Relaxed surfaces of Ba8Te2S3Sb2 (C2/m)

Miller indices refer to the conventional cell with roughly a = 16.5 Å, b = 9.5 Å, c = 9.6 Å, beta = 125.1°. A slab's termination, or an adsorbate's site, needn't be the most stable one. Unless it was free, the lattice is the bulk crystal's, which may come from another functional.

A (11-1) slab (16 Ba, 6 S, 4 Sb and 4 Te atoms, net moment 2 μB), relaxed in r2SCAN+rVV10 with the first 15 atoms held:
30
Lattice="9.4494 0 0 0.0373 9.6108 0 0 0 26.0995" pbc="T T F"
Ba 2.452 2.315 11.247
Ba 7.047 2.344 11.24
Te 0 0 11.361
S 4.725 0 11.361
Sb 0.019 4.805 11.361
Ba 2.44 7.266 11.482
Ba 7.034 7.296 11.475
Ba 4.658 0.007 14.617
Ba 9.408 0.013 14.72
Sb 2.298 2.555 14.72
Te 7.023 2.555 14.72
Ba 4.637 5.098 14.72
S 2.317 7.361 14.72
S 7.042 7.361 14.72
Ba 9.388 5.104 14.822
Ba 4.84 4.437 7.688
Te 2.508 7.018 7.948
Ba 0.069 9.571 7.937
Ba 0.115 4.436 7.994
S 2.513 2.231 8.119
S 7.106 2.213 8.118
Sb 7.181 6.935 8.093
Ba 4.844 9.571 8.211
Ba 2.298 7.363 17.863
Ba 7.065 7.356 17.866
S 9.373 5.112 17.991
Ba 7.044 2.728 18.084
Ba 2.264 2.753 18.064
Sb 4.656 0.229 18.202
Te 4.683 5.066 18.211
